Relaxed surfaces of CdAl4As4S (Cm)

Miller indices refer to the conventional cell with roughly a = 13.4 Å, b = 4.0 Å, c = 9.9 Å, beta = 119.5°. A slab's termination, or an adsorbate's site, needn't be the most stable one. Unless it was free, the lattice is the bulk crystal's, which may come from another functional.

A (010) slab (24 Al, 24 As, 6 Cd and 6 S atoms), relaxed in r2SCAN+rVV10:
60
Lattice="9.8531 0 0 3.4223 11.6467 0 0 0 24.4107" pbc="T T F"
As 2.664 0.062 6.889
As 8.963 2.6 6.911
As 2.643 6.999 6.964
As 9.23 9.319 6.993
S 5.55 4.411 7.132
Cd 0.168 0.301 7.52
Al 6.911 9.617 7.647
Al 6.746 2.552 7.701
Al 3.414 4.855 7.727
Al 10.181 7.213 7.674
Al 3.278 0.983 9.051
Al 9.767 3.4 9.075
Cd 6.572 5.813 9.122
Al 3.271 8.088 9.082
Al 9.941 10.312 9.105
As 2.405 3.299 9.235
As 9.143 5.736 9.248
As 5.693 8.227 9.21
S 12.251 10.239 9.18
As 5.745 1.025 9.258
As 2.564 6.888 11.136
As 5.941 11.592 11.149
As 8.921 2.397 11.165
S 5.567 4.375 11.167
Al 3.246 4.502 11.229
As 9.108 9.208 11.164
Al 6.623 9.271 11.244
Cd 13.198 11.587 11.25
Al 6.507 2.236 11.26
Al 9.942 6.888 11.259
Al 3.304 1.064 13.152
As 2.47 3.385 13.246
Al 9.838 3.447 13.167
Cd 6.561 5.763 13.161
Al 3.292 8.06 13.15
As 5.705 8.22 13.246
S 12.205 10.198 13.243
Al 9.884 10.325 13.182
As 5.779 1.065 13.275
As 9.156 5.769 13.262
As 8.909 2.404 15.2
S 5.613 4.415 15.231
As 2.53 6.849 15.153
As 9.043 9.122 15.176
As 5.928 11.559 15.163
Al 6.486 2.265 15.328
Al 3.304 4.488 15.306
Al 6.551 9.224 15.335
Cd 13.21 11.636 15.289
Al 9.916 6.806 15.36
Al 3.543 1.389 16.736
Al 3.531 8.375 16.71
Al 10.052 10.678 16.684
Al 10.127 3.794 16.763
Cd 6.805 6.125 16.891
S 12.187 10.235 17.279
As 5.858 1.175 17.447
As 2.592 3.495 17.418
As 9.302 5.885 17.522
As 5.748 8.423 17.5

A (30-2) slab (24 Al, 24 As, 6 Cd and 6 S atoms), relaxed in r2SCAN+rVV10 with the first 20 atoms held:
60
Lattice="4.0123 0 0 0 28.66 0 0 0 24.615" pbc="T T F"
As 0 21.43 11.194
Cd 2.006 2.859 11.312
S 0 4.567 11.321
Al 2.006 14.352 11.321
Al 2.006 20.044 11.325
Al 2.006 8.592 11.408
As 0 9.962 11.419
As 0 15.754 11.412
Al 2.006 25.864 11.363
As 0 27.264 11.378
As 2.006 12.83 13.196
Al 0 5.752 13.323
Al 0 11.444 13.327
Cd 0 22.919 13.314
S 2.006 24.627 13.323
As 2.006 1.362 13.421
As 2.006 7.153 13.414
Al 0 17.263 13.365
As 2.006 18.663 13.38
Al 0 28.652 13.41
As 0 10.051 6.848
As 0 27.261 7.123
As 0 15.885 7.183
S 0 21.934 7.25
As 0 4.474 7.286
Al 2.006 8.97 7.658
Cd 2.006 20.511 7.789
Al 2.006 26.14 7.821
Al 2.006 3.274 7.861
Al 2.006 14.78 7.883
As 2.006 1.304 9.189
Cd 0 11.274 9.165
Al 0 28.571 9.224
Al 0 5.811 9.316
Al 0 17.139 9.323
Al 0 22.943 9.27
As 2.006 7.213 9.375
S 2.006 13.09 9.371
As 2.006 18.527 9.396
As 2.006 24.335 9.448
As 0 4.184 15.207
S 0 15.934 15.262
Al 2.006 2.789 15.417
Al 2.006 8.675 15.419
As 0 10.091 15.385
Al 2.006 25.808 15.374
As 0 27.196 15.38
Cd 2.006 14.134 15.454
Al 2.006 19.982 15.496
As 0 21.37 15.454
Cd 0 6.162 16.824
Al 0 17.566 16.821
Al 0 23.3 16.834
Al 0 0.429 16.911
Al 0 11.879 17.06
S 2.006 7.562 17.384
As 2.006 24.492 17.416
As 2.006 1.586 17.583
As 2.006 18.639 17.58
As 2.006 12.998 17.813

A (11-4) slab (24 Al, 24 As, 6 Cd and 6 S atoms), relaxed in r2SCAN+rVV10 with the first 20 atoms held:
60
Lattice="6.948 0 0 2.2458 16.4357 0 0 0 24.7467" pbc="T T F"
S 6.979 7.271 11.222
As 4.645 0.831 11.414
Al 4.636 3.278 11.383
Al 2.25 6.592 11.395
Cd 6.848 9.896 11.411
As 4.402 10.751 11.393
Al 4.525 13.19 11.426
Al 0.026 0.034 11.459
As 2.326 4.145 11.463
As 2.265 14.041 11.509
S 5.821 4.001 13.238
Al 3.477 0.008 13.399
Al 1.092 3.322 13.411
Cd 5.689 6.626 13.427
As 3.244 7.481 13.409
Al 3.366 9.92 13.442
As 5.733 13.997 13.43
As 1.167 0.876 13.479
As 8.055 10.772 13.525
Al 8.061 13.2 13.475
As 4.288 0.731 7.086
S 2.382 13.793 7.108
As 2.154 4.041 7.222
As 6.846 7.303 7.218
As 4.534 10.596 7.232
Cd 8.878 16.301 7.695
Al 4.25 2.998 7.819
Al 4.26 12.922 7.844
Al 2.009 6.328 7.89
Al 6.614 9.583 7.908
S 8.162 10.578 9.22
Al 3.474 0.086 9.303
Al 5.818 6.544 9.307
Al 3.45 9.886 9.311
Cd 8.092 13.228 9.289
Al 1.2 3.306 9.377
As 5.794 4.095 9.386
As 3.508 7.431 9.445
As 5.642 14.057 9.413
As 1.198 0.883 9.515
S 4.682 0.77 15.247
As 2.126 4.216 15.412
As 4.584 10.73 15.438
Al 4.581 13.166 15.434
Al 6.921 0.14 15.522
Al 2.246 6.667 15.531
As 6.922 7.51 15.537
As 2.296 14.097 15.488
Cd 4.605 3.411 15.594
Al 6.915 9.941 15.556
Al 7.767 12.871 16.919
Al 3.058 9.666 16.992
Cd 5.233 16.393 16.987
Al 0.667 3.215 17.053
Al 5.412 6.443 17.066
S 5.759 13.845 17.296
As 0.725 0.883 17.712
As 3.268 7.372 17.659
As 7.909 10.645 17.726
As 5.614 4.194 17.886

A (11-4) slab (36 Al, 36 As, 9 Cd and 9 S atoms), relaxed in r2SCAN+rVV10 with the first 30 atoms held:
90
Lattice="6.948 0 0 2.2458 16.4357 0 0 0 30.7946" pbc="T T F"
S 5.821 4.001 13.238
Al 3.477 0.008 13.399
Al 1.092 3.322 13.411
Cd 5.689 6.626 13.427
As 3.244 7.481 13.409
Al 3.366 9.92 13.442
As 5.733 13.997 13.43
As 1.167 0.876 13.479
As 8.055 10.772 13.525
Al 8.061 13.2 13.475
S 4.662 0.732 15.254
Al 6.881 0.052 15.427
Cd 4.531 3.356 15.443
As 2.085 4.211 15.425
As 4.574 10.727 15.446
Al 4.564 13.174 15.415
Al 2.208 6.65 15.458
As 6.896 7.502 15.541
Al 6.903 9.93 15.491
As 2.254 14.041 15.495
S 5.749 13.897 17.27
As 0.927 0.942 17.441
Al 3.406 9.904 17.431
Al 7.968 13.218 17.443
Cd 3.372 0.087 17.459
Al 1.049 3.38 17.474
Al 5.744 6.66 17.507
As 3.416 7.458 17.462
As 8.044 10.772 17.511
As 5.738 4.232 17.557
As 4.271 0.721 7.065
S 2.371 13.781 7.103
As 2.134 4.032 7.205
As 6.82 7.289 7.216
As 4.513 10.583 7.222
Cd 8.85 16.28 7.697
Al 4.224 2.98 7.816
Al 4.248 12.909 7.844
Al 1.98 6.311 7.897
Al 6.585 9.567 7.915
S 8.132 10.562 9.227
Al 3.453 0.072 9.277
Al 1.161 3.285 9.343
Al 5.784 6.521 9.297
Al 3.416 9.864 9.291
Cd 8.096 13.218 9.293
As 5.758 4.074 9.396
As 5.643 14.044 9.402
As 1.18 0.868 9.507
As 3.476 7.411 9.459
S 6.95 7.245 11.208
As 4.625 0.81 11.39
Al 4.615 3.256 11.411
As 2.29 4.126 11.427
Al 2.225 6.573 11.421
Cd 6.823 9.887 11.443
As 4.373 10.739 11.361
Al 4.543 13.192 11.427
Al 0.023 0.039 11.468
As 2.273 14.036 11.504
S 4.576 10.616 19.312
Al 2.24 6.646 19.432
Al 6.805 9.948 19.444
Cd 4.437 13.26 19.441
Al 6.815 0.094 19.463
Al 4.581 3.383 19.503
As 2.25 4.191 19.486
As 1.976 14.087 19.485
As 4.545 0.949 19.613
As 6.863 7.492 19.552
S 3.434 7.396 21.293
As 1.079 0.907 21.477
Al 1.087 3.343 21.482
As 5.75 4.274 21.53
As 7.824 10.83 21.46
Al 3.404 0.116 21.635
Al 5.663 6.748 21.588
Al 7.931 13.279 21.606
As 5.659 14.121 21.577
Cd 3.355 10.037 21.665
Al 4.272 3.047 22.963
Cd 1.73 6.57 23.021
Al 8.75 16.286 23.042
Al 6.363 9.831 23.103
Al 4.155 13.06 23.117
S 2.267 4.028 23.339
As 2.017 13.995 23.725
As 4.413 0.829 23.796
As 6.425 7.5 23.769
As 4.373 10.817 23.954

A (30-2) slab (36 Al, 36 As, 9 Cd and 9 S atoms), relaxed in r2SCAN+rVV10 with the first 30 atoms held:
90
Lattice="4.0123 0 0 0 28.66 0 0 0 30.6211" pbc="T T F"
As 2.006 12.83 13.196
Al 0 5.752 13.323
Al 0 11.444 13.327
Cd 0 22.919 13.314
S 2.006 24.627 13.323
As 2.006 1.362 13.421
As 2.006 7.153 13.414
Al 0 17.263 13.365
As 2.006 18.663 13.38
Al 0 28.652 13.41
As 0 4.23 15.198
Al 2.006 2.844 15.329
Cd 2.006 14.319 15.316
S 0 16.027 15.325
Al 2.006 25.812 15.326
Al 2.006 8.663 15.367
As 0 10.063 15.382
Al 2.006 20.052 15.412
As 0 21.422 15.423
As 0 27.213 15.416
As 2.006 24.289 17.2
Cd 0 5.719 17.318
S 2.006 7.427 17.327
Al 0 17.212 17.328
Al 0 22.903 17.331
Al 0 0.063 17.369
As 2.006 1.463 17.384
Al 0 11.452 17.414
As 2.006 12.821 17.425
As 2.006 18.613 17.418
As 0 10.065 6.847
As 0 27.258 7.115
As 0 15.871 7.162
As 0 4.512 7.274
S 0 21.978 7.251
Al 2.006 8.991 7.665
Cd 2.006 20.555 7.793
Al 2.006 26.146 7.842
Al 2.006 3.313 7.851
Al 2.006 14.777 7.882
As 2.006 1.334 9.171
Cd 0 11.3 9.158
Al 0 28.602 9.185
Al 0 5.839 9.312
Al 0 17.154 9.282
Al 0 22.966 9.284
As 2.006 7.239 9.387
S 2.006 13.098 9.381
As 2.006 18.539 9.364
As 2.006 24.359 9.486
As 0 21.431 11.183
Cd 2.006 2.86 11.314
S 0 4.59 11.308
Al 2.006 14.352 11.348
Al 2.006 20.024 11.316
As 0 27.3 11.342
Al 2.006 8.609 11.429
As 0 9.981 11.412
As 0 15.782 11.377
Al 2.006 25.899 11.404
As 0 15.707 19.214
Al 2.006 8.614 19.331
Al 2.006 14.316 19.308
Al 2.006 20.121 19.34
Cd 2.006 25.764 19.331
Al 2.006 2.895 19.37
As 0 4.272 19.45
As 0 10.041 19.443
As 0 21.544 19.404
S 0 27.49 19.356
As 2.006 7.069 21.23
S 2.006 18.801 21.251
Al 0 0.046 21.383
As 2.006 1.437 21.354
Al 0 11.57 21.441
As 2.006 12.982 21.384
Al 0 5.677 21.456
Cd 0 17.021 21.471
Al 0 22.851 21.523
As 2.006 24.241 21.487
Cd 2.006 9.059 22.833
Al 2.006 20.425 22.819
Al 2.006 26.193 22.843
Al 2.006 3.305 22.909
Al 2.006 14.762 23.065
S 0 10.455 23.404
As 0 27.386 23.424
As 0 4.455 23.604
As 0 21.487 23.594
As 0 15.876 23.824

A (010) slab (36 Al, 36 As, 9 Cd and 9 S atoms), relaxed in r2SCAN+rVV10 with the first 30 atoms held:
90
Lattice="9.8531 0 0 3.4223 11.6467 0 0 0 30.4292" pbc="T T F"
Al 3.349 1.127 13.208
As 5.817 1.128 13.208
As 2.506 3.44 13.208
Al 9.885 3.515 13.208
Cd 6.611 5.843 13.208
As 9.197 5.831 13.208
Al 3.345 8.143 13.208
As 5.755 8.288 13.208
S 12.26 10.273 13.208
Al 9.947 10.41 13.208
As 2.56 0.008 15.215
Cd 9.826 0.02 15.215
Al 6.56 2.32 15.215
As 8.971 2.465 15.215
S 5.623 4.45 15.215
Al 3.31 4.587 15.215
As 2.602 6.952 15.215
Al 9.987 6.951 15.215
Al 6.669 9.339 15.215
As 9.144 9.263 15.215
Al 3.349 1.127 17.221
As 5.817 1.128 17.221
As 2.506 3.44 17.221
Al 9.885 3.515 17.221
Cd 6.611 5.843 17.221
As 9.197 5.831 17.221
Al 3.345 8.143 17.221
As 5.755 8.288 17.221
S 12.26 10.273 17.221
Al 9.947 10.41 17.221
As 2.719 0.151 6.897
As 9.024 2.677 6.916
As 2.703 7.081 6.98
As 9.291 9.411 6.991
S 5.608 4.495 7.129
Cd 0.221 0.374 7.518
Al 6.969 9.701 7.635
Al 6.8 2.631 7.687
Al 3.472 4.93 7.727
Al 10.234 7.3 7.662
Al 3.329 1.059 9.067
Al 9.819 3.477 9.086
Cd 6.626 5.893 9.123
Al 3.326 8.165 9.106
Al 9.994 10.39 9.113
As 5.797 1.105 9.241
As 2.458 3.378 9.234
As 9.199 5.815 9.225
As 5.75 8.308 9.192
S 12.304 10.314 9.176
As 2.577 0.028 11.174
Cd 9.837 0.027 11.226
Al 6.563 2.327 11.227
As 8.975 2.483 11.181
S 5.623 4.466 11.175
Al 3.301 4.59 11.216
As 2.622 6.974 11.172
Al 9.998 6.973 11.227
As 9.166 9.292 11.18
Al 6.681 9.352 11.218
Cd 9.837 0.027 19.203
Al 6.563 2.327 19.202
As 8.975 2.483 19.248
Al 3.301 4.59 19.214
Al 9.998 6.973 19.202
As 9.166 9.292 19.25
Al 6.681 9.352 19.211
As 2.577 0.028 19.255
S 5.623 4.466 19.254
As 2.622 6.974 19.257
As 5.797 1.105 21.189
As 2.458 3.378 21.195
As 9.199 5.815 21.204
As 5.75 8.308 21.237
Al 9.819 3.477 21.343
Cd 6.626 5.893 21.306
Al 3.326 8.165 21.323
S 12.304 10.314 21.253
Al 9.994 10.39 21.316
Al 3.329 1.059 21.362
Al 6.8 2.631 22.742
Al 3.472 4.93 22.702
Al 10.234 7.3 22.767
Al 6.969 9.701 22.794
Cd 0.221 0.374 22.911
S 5.608 4.495 23.301
As 2.703 7.081 23.449
As 9.291 9.411 23.439
As 2.719 0.151 23.532
As 9.024 2.677 23.513
